Relaxed structures from a DFT study of In on Hf's site near the interface of amorphous HfO2 on amorphous InGaZn4O7

They can include metastable forms and reference structures, such as a clean host or a free molecule. Learned potentials proposed many of the starting structures, and made any amorphous part.

A periodic cell (Ga11Hf39In12O157Zn44, charge +3), relaxed in r2SCAN:
263
Lattice="11 0 0 0 11 0 0 0 26.5684" pbc="T T T"
O 4.388 8.555 0.115
O 2.923 6.424 0.65
O 10.932 7.072 0.572
In 1.458 2.512 0.78
O 9.691 9.456 0.92
O 6.717 8.909 0.978
Zn 0.108 10.777 1.035
Zn 7.318 7.068 1.149
O 6.157 5.505 1.322
O 1.863 9.95 1.315
Zn 5.915 1.752 1.418
O 1.267 4.449 1.439
Zn 2.842 8.331 1.429
O 5.18 10.941 1.501
In 7.965 10.462 1.618
O 10.837 1.561 1.99
Zn 4.403 5.997 1.975
Zn 3.305 0.04 2.07
Zn 10.149 7.899 2.202
O 7.778 1.423 2.277
O 2.619 1.841 2.406
O 5.388 3.211 2.544
Zn 5.486 9.13 2.583
O 8.867 4.111 2.675
Zn 6.907 4.336 2.716
Ga 9.28 2.343 2.755
O 8.395 7.239 2.791
O 4.19 7.774 2.864
Zn 1.446 5.159 3.183
O 3.437 5.387 3.597
O 0.102 6.502 3.639
O 7.022 9.949 3.595
Zn 0.97 1.831 3.665
In 3.705 3.194 3.708
O 10.24 9.162 3.917
O 3.985 10.558 3.938
In 9.033 5.705 4.12
Zn 5.766 0.256 4.373
O 1.693 3.508 4.405
O 9.944 1.872 4.493
O 2.175 8.357 4.548
Zn 8.208 8.736 4.526
O 7.064 4.875 4.612
Ga 3.577 7.009 4.628
Zn 10.154 10.941 4.705
Ga 0.397 7.948 4.765
O 5.011 2.075 5.003
O 1.271 0.308 5.059
Ga 2.737 10.034 5.127
Zn 6.362 3.354 5.496
O 8.242 7.188 5.67
O 5.046 7.392 5.683
Zn 1.048 4.695 5.886
O 10.043 4.974 5.852
Zn 9.565 3.075 6.084
Zn 6.509 6.147 6.092
O 8.879 10.371 6.068
O 2.393 6.111 6.22
O 5.999 10.871 6.369
Ga 1.175 1.374 6.607
O 0.082 7.94 6.573
O 7.766 2.434 6.706
Zn 5.357 8.996 6.719
Zn 4.667 1.327 6.753
O 3.296 9.514 6.848
Ga 7.696 0.517 6.897
O 0.463 3.022 6.914
O 5.35 4.541 6.866
In 9.46 6.583 7.324
O 2.845 1.16 7.362
Zn 10.206 9.592 7.352
Zn 3.702 5.332 7.481
Zn 1.988 7.695 7.534
O 0.075 0.347 7.686
O 7.614 5.558 7.964
O 6.351 8.378 8.329
In 6.58 3.697 8.427
Ga 2.674 10.498 8.423
O 5.217 2.07 8.486
O 7.736 0.309 8.712
Zn 0.646 3.912 8.705
O 10.686 5.592 8.724
O 9.395 8.428 8.741
O 3.479 6.938 8.827
O 1.458 9.14 8.81
O 2.607 4.202 8.876
Zn 3.312 2.412 9.188
Ga 0.252 0.97 9.425
Zn 4.628 8.399 9.417
Zn 5.799 0.569 9.529
O 4.223 10.306 9.537
In 6.724 6.517 9.593
O 2.063 0.826 9.794
In 7.716 9.391 9.789
O 10.722 2.641 9.857
O 5.341 4.948 10.022
In 10.93 8.976 10.267
Zn 8.311 1.411 10.403
O 7.367 3.165 10.409
In 3.283 5.554 10.45
O 10.141 10.93 10.406
Ga 10.29 5.938 10.456
O 8.434 6.172 10.85
O 6.036 8.07 10.843
O 6.928 0.057 11.039
O 4.033 2.21 11.047
O 0.543 7.152 11.047
In 3.381 0.074 11.445
Zn 5.571 3.43 11.375
O 8.966 8.939 11.508
Zn 8.408 4.326 11.628
O 10.412 4.6 11.745
Zn 10.802 2.675 11.82
O 1.662 9.866 11.904
O 2.275 4.654 12.113
O 3.688 6.965 12.08
Zn 2.031 7.996 12.132
O 9.098 1.657 12.285
Zn 9.441 10.678 12.277
Zn 2.748 2.731 12.465
Zn 8.285 7.434 12.481
O 4.769 9.877 12.549
Ga 5.137 8.04 12.563
Zn 6.428 10.914 12.882
O 0.997 1.865 13.13
Zn 0.541 5.563 13.069
O 5.138 4.111 13.176
O 3.693 1.043 13.419
O 6.546 7.113 13.367
O 8.168 4.187 13.568
Zn 3.481 5.208 13.634
Zn 1.12 10.89 13.552
O 6.534 1.717 13.749
Ga 8.27 2.346 13.825
O 9.524 6.72 13.832
O 1.293 7.286 13.786
Zn 6.456 5.203 14.019
O 10.298 10.146 13.96
O 7.327 9.796 14.208
O 2.963 3.271 14.43
Zn 10.585 8.227 14.405
Zn 4.102 10.389 14.53
O 10.95 4.359 14.649
O 4.432 8.37 14.594
Hf 4.832 2.34 14.698
O 2.176 10.071 14.994
Hf 1.131 2.812 15.072
O 9.322 1.612 15.156
Hf 9.242 5.323 15.271
Hf 2.568 7.889 15.312
O 3.078 5.943 15.426
In 6.628 8.009 15.389
Hf 8.78 10.449 15.388
O 7.267 6.005 15.662
O 4.79 0.725 15.974
O 5.167 3.836 16.016
O 0.61 8.332 16.15
O 8.915 8.545 16.086
O 8.184 3.821 16.215
O 0.89 1.268 16.268
O 7.539 0.528 16.567
O 1.92 3.582 16.832
O 5.952 9.049 17.038
Hf 1.459 10.345 17.008
O 9.898 5.931 17.088
O 5.207 6.366 17.115
O 2.978 8.79 17.118
Hf 8.733 2.163 17.158
Hf 3.491 4.885 17.165
O 10.167 10.533 17.155
Hf 6.593 4.751 17.377
Hf 5.835 0.043 17.648
Hf 10.289 7.843 17.602
O 10.144 0.681 18.102
O 10.242 3.267 18.147
Hf 4.512 7.916 18.158
O 2.218 0.623 18.316
Hf 1.12 2.284 18.333
O 7.273 2.85 18.325
O 4.902 4.22 18.517
O 2.942 6.306 18.495
O 0.609 9.182 18.627
O 7.718 5.823 18.765
O 8.845 8.486 18.931
O 4.706 9.86 18.949
O 7.413 0.154 19.029
O 5.13 1.468 19.219
Hf 9.574 5.014 19.221
O 2.308 3.757 19.285
O 0.18 6.625 19.255
Hf 9.182 10.433 19.656
O 5.593 7.356 19.84
Hf 4.187 3.197 20.089
Hf 1.791 5.587 20.183
Hf 7.174 1.951 20.288
Hf 7.638 7.524 20.263
O 0.604 1.897 20.375
O 8.621 3.606 20.418
Hf 1.11 8.794 20.489
Hf 4.374 10.937 20.564
O 8.982 1.122 20.715
O 2.419 10.275 20.717
O 10.934 4.577 20.762
O 2.63 7.477 20.895
O 8.942 6.273 21.001
O 10.799 10.267 21.033
O 5.903 3.376 21.112
O 3.365 1.641 21.188
O 3.547 4.91 21.284
O 8.281 9.433 21.251
O 6.171 0.471 21.446
Hf 10.056 2.685 21.505
Hf 4.686 7.269 21.698
Hf 1.576 0.78 21.821
O 4.748 9.356 21.848
O 10.954 7.839 22.046
O 6.726 7.864 22.163
O 1.36 5.748 22.394
Hf 10.173 5.833 22.553
O 7.834 2.436 22.698
O 5.777 5.795 22.669
Hf 6.616 9.924 22.665
O 1.64 3.006 22.807
O 10.802 1.086 22.923
Hf 9.982 9.745 22.912
Hf 6.506 3.962 22.984
O 1.397 9.622 23.045
O 10.279 3.843 23.207
Hf 2.853 4.448 23.181
O 3.639 7.299 23.422
Hf 1.596 7.576 23.424
O 8.315 10.77 23.527
O 4.598 3.366 23.606
O 8.276 5.367 23.563
O 2.412 0.828 23.77
O 8.899 8.128 23.759
Hf 7.103 7.012 24.116
O 5.726 0.536 24.245
Hf 0.474 2.386 24.473
O 10.98 6.669 24.51
O 6.114 8.842 24.497
Hf 7.743 1.361 24.617
Hf 4.054 1.761 24.829
O 2.456 5.612 24.822
Zn 9.093 4.019 24.905
O 10.698 9.701 24.869
O 7.136 3.443 25.01
Hf 1.804 10.338 25.045
O 9.506 2.049 25.146
O 5.608 6.038 25.275
O 2.118 8.324 25.267
O 2.382 2.897 25.434
Hf 3.909 7.073 25.484
O 10.974 4.046 25.72
Hf 9.845 8.05 25.683
O 3.657 10.964 25.794
O 0.813 0.878 26.032
O 8.143 7.023 25.953
Hf 5.557 10.112 26.052
O 7.299 0.275 26.304
Zn 5.896 4.343 26.287
O 5.085 2.558 26.39
Hf 1.068 5.622 26.372

A periodic cell (Ga11Hf39In12O157Zn44, net moment 1 μB), relaxed in r2SCAN:
263
Lattice="11 0 0 0 11 0 0 0 26.5684" pbc="T T T"
O 4.377 8.563 0.124
O 10.934 7.084 0.571
O 2.916 6.437 0.653
In 1.506 2.508 0.766
O 6.752 8.937 0.927
O 9.704 9.475 0.904
Zn 0.136 10.781 1.034
Zn 7.323 7.079 1.127
O 6.156 5.518 1.321
Zn 5.888 1.758 1.4
O 1.285 4.445 1.432
Zn 2.834 8.339 1.431
O 1.838 9.939 1.465
O 5.16 10.944 1.519
In 7.971 10.488 1.586
O 10.864 1.575 1.984
Zn 4.412 6.009 1.963
Zn 3.308 0.036 2.119
Zn 10.161 7.921 2.189
O 7.8 1.427 2.294
O 2.628 1.853 2.418
Zn 5.518 9.125 2.521
O 5.414 3.198 2.575
Ga 9.303 2.35 2.74
O 8.898 4.116 2.665
Zn 6.924 4.339 2.693
O 8.415 7.247 2.787
O 4.21 7.788 2.865
Zn 1.463 5.155 3.176
O 3.442 5.402 3.596
O 0.121 6.496 3.645
O 7.031 9.948 3.582
Zn 0.986 1.834 3.665
In 3.732 3.199 3.706
O 10.256 9.163 3.913
O 3.979 10.59 3.989
In 9.042 5.702 4.111
Zn 5.778 0.25 4.361
O 1.715 3.51 4.413
O 9.963 1.878 4.488
Zn 8.207 8.691 4.451
O 7.087 4.884 4.613
Ga 3.602 7.028 4.604
O 2.185 8.355 4.565
Zn 10.149 10.942 4.693
Ga 0.404 7.946 4.764
O 5.021 2.07 5.023
O 1.266 0.304 5.073
Ga 2.733 10.034 5.15
Zn 6.36 3.37 5.469
O 8.278 7.2 5.666
O 5.049 7.388 5.689
O 10.056 4.966 5.849
Zn 1.058 4.692 5.886
Zn 9.568 3.073 6.074
Zn 6.527 6.154 6.08
O 8.902 10.401 6.081
O 2.392 6.103 6.237
O 6.011 10.861 6.368
Ga 1.18 1.363 6.619
O 0.098 7.945 6.575
O 7.774 2.435 6.709
Zn 5.367 8.995 6.718
Zn 4.676 1.317 6.757
Ga 7.699 0.518 6.904
O 0.467 3.011 6.916
O 5.353 4.521 6.871
O 3.295 9.499 6.866
In 9.472 6.582 7.314
Zn 10.203 9.589 7.349
O 2.852 1.145 7.371
Zn 3.716 5.327 7.475
Zn 2.005 7.691 7.536
O 0.096 0.332 7.708
O 7.634 5.544 7.958
O 6.356 8.366 8.318
In 6.587 3.681 8.412
Ga 2.681 10.487 8.444
O 5.233 2.046 8.49
O 7.738 0.296 8.718
Zn 0.659 3.9 8.706
O 10.693 5.577 8.715
O 9.401 8.424 8.739
O 3.497 6.925 8.826
O 1.469 9.125 8.828
O 2.616 4.186 8.88
Zn 3.33 2.4 9.199
Ga 0.266 0.957 9.445
Zn 4.643 8.384 9.433
O 4.232 10.291 9.545
Zn 5.802 0.56 9.559
In 6.737 6.497 9.581
O 2.076 0.815 9.81
In 7.713 9.375 9.793
O 10.735 2.631 9.86
O 5.354 4.931 10.018
In 10.932 8.974 10.278
Zn 8.316 1.396 10.412
O 7.377 3.151 10.4
O 10.139 10.929 10.419
In 3.297 5.54 10.453
Ga 10.3 5.922 10.45
O 8.447 6.151 10.837
O 6.081 8.051 10.831
O 4.052 2.189 11.047
O 0.547 7.141 11.03
O 6.945 0.044 11.055
Zn 5.579 3.411 11.376
In 3.401 0.062 11.48
O 8.978 8.916 11.499
Zn 8.412 4.312 11.633
O 10.418 4.58 11.735
Zn 10.794 2.658 11.831
O 1.661 9.857 11.892
O 3.712 6.986 12.019
O 2.277 4.657 12.108
Zn 2.053 7.989 12.108
O 9.093 1.646 12.297
Zn 9.407 10.659 12.291
Zn 2.734 2.716 12.453
Zn 8.299 7.412 12.48
O 4.788 9.85 12.517
Ga 5.155 8.034 12.563
Zn 6.415 10.893 12.908
O 0.994 1.849 13.126
Zn 0.506 5.564 13.084
O 5.126 4.099 13.165
O 6.562 7.089 13.349
O 3.707 1.015 13.439
O 8.156 4.17 13.559
Zn 1.124 10.876 13.551
O 6.526 1.713 13.748
Zn 3.453 5.158 13.659
Ga 8.262 2.336 13.847
O 9.572 6.666 13.783
O 1.332 7.269 13.752
O 10.312 10.104 13.932
Zn 6.442 5.181 14.014
O 7.364 9.784 14.191
O 2.951 3.26 14.429
Zn 10.607 8.187 14.391
O 4.456 8.351 14.585
Zn 4.097 10.376 14.584
Hf 4.814 2.314 14.693
O 10.932 4.35 14.664
O 2.151 10.048 15.001
Hf 1.124 2.81 15.084
O 9.317 1.587 15.158
Hf 9.228 5.333 15.303
Hf 2.585 7.865 15.311
O 3.075 5.915 15.434
In 6.656 8.006 15.38
Hf 8.839 10.418 15.412
O 7.239 5.968 15.645
O 4.811 0.729 16.004
O 5.156 3.822 16.009
O 8.832 8.408 15.982
O 0.646 8.175 16.125
O 0.829 1.26 16.249
O 8.204 3.801 16.214
O 7.582 0.481 16.589
O 1.916 3.548 16.839
O 5.954 9.044 17.038
O 10.236 10.198 16.96
Hf 1.387 10.336 16.995
O 9.852 5.979 17.093
O 5.198 6.349 17.128
O 2.979 8.771 17.11
Hf 8.773 2.134 17.191
Hf 3.476 4.864 17.183
Hf 6.592 4.726 17.372
Hf 10.26 7.922 17.566
Hf 5.859 0.043 17.664
O 10.251 3.4 18.101
Hf 4.513 7.916 18.148
O 2.162 0.618 18.295
O 10.165 0.912 18.316
Hf 1.048 2.261 18.348
O 7.279 2.83 18.316
O 4.897 4.2 18.514
O 2.94 6.295 18.505
O 0.639 9.159 18.644
O 7.695 5.828 18.744
O 8.827 8.558 18.924
O 4.712 9.866 18.951
O 7.419 0.184 19.056
O 5.124 1.471 19.226
Hf 9.569 5.069 19.195
O 0.165 6.627 19.238
O 2.287 3.763 19.285
Hf 9.238 10.518 19.61
O 5.59 7.382 19.847
Hf 4.168 3.205 20.097
Hf 1.772 5.588 20.181
Hf 7.171 1.969 20.318
Hf 7.637 7.593 20.269
O 0.595 1.941 20.409
O 8.625 3.609 20.398
Hf 1.116 8.807 20.509
Hf 4.371 10.95 20.564
O 2.42 10.296 20.71
O 8.957 1.114 20.798
O 10.904 4.612 20.778
O 2.627 7.476 20.896
O 8.926 6.318 20.974
O 10.81 10.293 21.026
O 5.887 3.402 21.112
O 3.355 1.652 21.183
O 3.514 4.891 21.296
O 8.301 9.46 21.266
O 6.154 0.489 21.461
Hf 10.033 2.708 21.519
Hf 4.678 7.295 21.707
Hf 1.566 0.797 21.824
O 4.744 9.376 21.852
O 10.938 7.845 22.046
O 6.72 7.892 22.165
O 1.349 5.753 22.402
Hf 10.144 5.843 22.531
O 7.799 2.464 22.685
O 5.734 5.823 22.68
Hf 6.615 9.949 22.678
O 1.598 2.995 22.799
O 10.795 1.074 22.942
Hf 9.945 9.788 22.89
Hf 6.494 3.996 22.999
O 1.406 9.613 23.015
O 10.245 3.857 23.221
Hf 2.816 4.425 23.192
O 3.624 7.358 23.43
Hf 1.575 7.575 23.429
O 8.252 5.414 23.505
O 8.294 10.808 23.544
O 4.577 3.375 23.605
O 2.44 0.821 23.738
O 8.874 8.175 23.769
Hf 7.095 7.027 24.117
O 5.704 0.549 24.252
Hf 0.417 2.406 24.483
O 10.959 6.678 24.51
O 6.102 8.862 24.504
Hf 7.73 1.425 24.62
Hf 4.056 1.765 24.839
O 2.442 5.639 24.815
O 10.694 9.717 24.842
Zn 9.072 4.084 24.938
O 7.121 3.489 25.002
Hf 1.796 10.351 24.991
O 9.495 2.034 25.159
O 5.593 6.062 25.279
O 2.088 8.343 25.277
O 2.338 2.925 25.39
Hf 3.9 7.099 25.482
O 10.939 4.077 25.734
Hf 9.841 8.067 25.667
O 3.628 10.958 25.8
O 8.171 6.989 25.933
O 0.834 0.875 26.033
Hf 5.546 10.127 26.069
O 7.255 0.351 26.319
Zn 5.857 4.338 26.292
O 4.986 2.574 26.404
Hf 1.059 5.631 26.37

A periodic cell (Ga11Hf39In12O157Zn44, net moment 1 μB), relaxed in r2SCAN:
263
Lattice="11 0 0 0 11 0 0 0 26.5684" pbc="T T T"
O 4.389 8.562 0.118
O 10.939 7.093 0.569
O 2.924 6.442 0.656
In 1.503 2.52 0.781
O 6.755 8.935 0.937
O 9.71 9.478 0.904
Zn 0.13 10.791 1.04
Zn 7.332 7.081 1.129
O 6.163 5.522 1.316
Zn 5.894 1.763 1.426
O 1.286 4.457 1.443
Zn 2.851 8.344 1.44
O 1.859 9.951 1.379
O 5.173 10.947 1.514
In 7.975 10.484 1.599
O 10.864 1.579 1.989
Zn 4.422 6.009 1.969
Zn 3.315 0.042 2.098
Zn 10.16 7.923 2.194
O 7.805 1.432 2.282
O 2.633 1.852 2.418
Zn 5.522 9.126 2.535
O 5.411 3.212 2.577
Ga 9.302 2.357 2.745
O 8.897 4.122 2.667
Zn 6.924 4.348 2.699
O 8.416 7.253 2.787
O 4.21 7.789 2.866
Zn 1.468 5.168 3.185
O 3.448 5.4 3.589
O 0.12 6.507 3.645
O 7.032 9.956 3.587
Zn 0.988 1.837 3.667
In 3.733 3.2 3.713
O 10.259 9.175 3.913
O 3.973 10.592 3.971
In 9.038 5.713 4.114
Zn 5.767 0.238 4.383
O 1.714 3.512 4.406
O 9.96 1.883 4.49
O 2.184 8.37 4.55
Zn 8.21 8.72 4.482
O 7.084 4.892 4.616
Ga 3.588 7.022 4.615
Zn 10.15 10.951 4.702
Ga 0.407 7.956 4.765
O 5.023 2.071 5.025
O 1.269 0.312 5.064
Ga 2.736 10.043 5.147
Zn 6.364 3.373 5.475
O 8.278 7.21 5.668
O 5.04 7.392 5.69
O 10.05 4.971 5.847
Zn 1.051 4.699 5.874
Zn 9.564 3.076 6.08
Zn 6.521 6.164 6.08
O 8.885 10.396 6.072
O 2.388 6.109 6.185
O 5.992 10.852 6.38
Ga 1.188 1.373 6.611
O 0.105 7.959 6.577
O 7.77 2.433 6.707
Zn 4.683 1.331 6.768
Zn 5.317 8.974 6.788
Ga 7.681 0.515 6.903
O 0.473 3.022 6.903
O 5.347 4.516 6.87
O 3.279 9.512 6.868
In 9.469 6.594 7.312
Zn 10.199 9.601 7.348
O 2.856 1.152 7.367
Zn 3.719 5.357 7.442
Zn 2.007 7.716 7.531
O 0.079 0.352 7.682
O 7.625 5.559 7.953
In 6.579 3.702 8.425
O 6.288 8.371 8.374
O 5.228 2.061 8.505
Ga 2.687 10.504 8.459
O 7.713 0.303 8.715
Zn 0.652 3.921 8.687
O 10.706 5.606 8.7
O 3.488 6.93 8.732
O 9.386 8.44 8.733
O 1.459 9.158 8.831
O 2.604 4.204 8.888
Zn 3.325 2.421 9.203
Ga 0.256 0.985 9.416
Zn 5.782 0.562 9.571
In 6.743 6.54 9.574
Zn 4.575 8.353 9.626
O 4.211 10.294 9.597
O 2.062 0.853 9.799
O 10.684 2.655 9.809
In 7.716 9.402 9.809
O 5.355 4.98 10.041
In 10.923 9.011 10.272
Zn 8.315 1.414 10.403
O 7.373 3.175 10.409
In 3.283 5.603 10.412
Ga 10.316 5.961 10.435
O 10.109 10.971 10.381
O 8.468 6.162 10.82
O 6.236 8.113 10.886
O 0.56 7.177 11.01
O 6.945 0.083 11.061
O 4.049 2.219 11.053
Zn 5.569 3.447 11.379
In 3.368 0.085 11.511
O 3.741 7.389 11.544
O 9.027 8.949 11.506
Zn 8.439 4.335 11.617
O 10.466 4.61 11.71
Zn 10.778 2.677 11.772
O 1.602 9.951 11.933
Zn 2.028 8.081 12.094
O 2.404 4.784 12.168
O 9.099 1.661 12.303
Zn 9.485 10.694 12.283
Zn 2.738 2.771 12.423
Zn 8.306 7.438 12.45
Ga 5.182 8.063 12.553
O 4.809 9.891 12.582
Zn 6.463 10.91 12.91
O 1.016 1.929 13.021
Zn 0.565 5.54 13.069
O 5.142 4.076 13.21
O 6.577 7.06 13.314
O 3.693 1.031 13.45
O 8.182 4.18 13.544
O 1.394 7.233 13.71
Zn 1.135 10.968 13.684
O 6.551 1.708 13.797
Zn 3.482 5.044 13.826
O 9.564 6.691 13.793
Ga 8.283 2.35 13.856
O 10.316 10.098 13.941
Zn 6.474 5.184 13.984
O 7.358 9.758 14.199
Zn 10.66 8.185 14.327
O 2.936 3.224 14.445
O 4.471 8.178 14.506
Zn 4.127 10.325 14.529
O 10.926 4.345 14.642
Hf 4.811 2.263 14.71
O 2.248 9.873 14.913
Hf 1.108 2.763 15.05
O 9.342 1.607 15.176
Hf 9.24 5.331 15.286
Hf 2.608 7.795 15.303
In 6.663 7.983 15.358
Hf 8.841 10.406 15.402
O 2.996 5.821 15.526
O 7.226 5.956 15.644
O 0.952 0.949 15.746
O 4.808 0.654 15.99
O 8.817 8.417 16.01
O 5.088 3.76 16.069
O 0.638 8.165 16.088
O 8.186 3.803 16.206
O 7.571 0.48 16.567
O 1.852 3.396 16.856
Hf 1.398 10.278 16.887
O 5.937 9.006 17.022
O 10.23 10.189 16.961
O 9.856 5.97 17.089
O 5.16 6.3 17.134
O 2.983 8.724 17.098
Hf 8.738 2.134 17.182
Hf 3.418 4.768 17.259
Hf 6.566 4.721 17.365
Hf 10.254 7.914 17.548
Hf 5.855 0.002 17.649
O 10.229 3.4 18.112
Hf 4.502 7.874 18.148
O 2.041 0.663 18.153
O 10.176 0.937 18.253
O 7.255 2.831 18.318
Hf 0.994 2.287 18.486
O 2.93 6.272 18.535
O 4.895 4.193 18.563
O 0.643 9.146 18.613
O 7.687 5.822 18.74
O 8.841 8.554 18.924
O 4.7 9.847 18.944
O 7.432 0.174 19.03
O 5.115 1.453 19.224
Hf 9.555 5.077 19.206
O 2.302 3.78 19.278
O 0.165 6.623 19.252
Hf 9.26 10.521 19.578
O 5.596 7.378 19.848
Hf 4.181 3.198 20.139
Hf 1.765 5.602 20.207
Hf 7.174 1.957 20.294
Hf 7.644 7.602 20.27
O 8.612 3.613 20.4
O 0.596 1.949 20.471
Hf 1.115 8.811 20.475
Hf 4.378 10.935 20.56
O 2.412 10.312 20.664
O 8.967 1.114 20.766
O 10.898 4.603 20.791
O 2.625 7.488 20.906
O 8.928 6.324 20.98
O 10.817 10.297 21.013
O 5.901 3.373 21.134
O 3.353 1.634 21.195
O 3.523 4.894 21.306
O 8.309 9.467 21.25
O 6.166 0.485 21.45
Hf 9.99 2.714 21.563
Hf 4.692 7.29 21.707
Hf 1.575 0.768 21.867
O 4.742 9.376 21.859
O 10.949 7.863 22.042
O 6.725 7.901 22.164
O 1.355 5.763 22.408
Hf 10.153 5.857 22.545
O 7.862 2.477 22.686
O 5.763 5.816 22.665
Hf 6.625 9.956 22.678
O 1.626 3.006 22.827
Hf 9.954 9.789 22.882
O 10.795 1.076 22.954
Hf 6.524 3.995 23.005
O 1.432 9.646 23.012
O 10.264 3.873 23.241
Hf 2.835 4.439 23.208
O 3.634 7.33 23.426
Hf 1.59 7.598 23.416
O 8.265 5.415 23.513
O 8.306 10.809 23.537
O 4.596 3.385 23.614
O 2.435 0.835 23.77
O 8.886 8.172 23.758
Hf 7.104 7.031 24.116
O 5.725 0.558 24.246
Hf 0.444 2.406 24.497
O 10.974 6.689 24.505
O 6.115 8.865 24.501
Hf 7.752 1.417 24.636
O 2.451 5.634 24.831
O 10.711 9.712 24.833
Hf 4.075 1.777 24.852
O 7.139 3.483 25.001
Zn 9.092 4.079 24.951
Hf 1.813 10.355 25.027
O 9.513 2.036 25.17
O 5.602 6.059 25.268
O 2.108 8.343 25.263
O 2.362 2.924 25.419
Hf 3.908 7.094 25.485
O 10.96 4.074 25.747
Hf 9.85 8.072 25.666
O 3.654 10.963 25.799
O 8.177 6.999 25.93
O 0.838 0.883 26.043
Hf 5.564 10.124 26.073
O 7.287 0.328 26.311
Zn 5.875 4.34 26.293
O 5.02 2.57 26.408
Hf 1.07 5.638 26.38
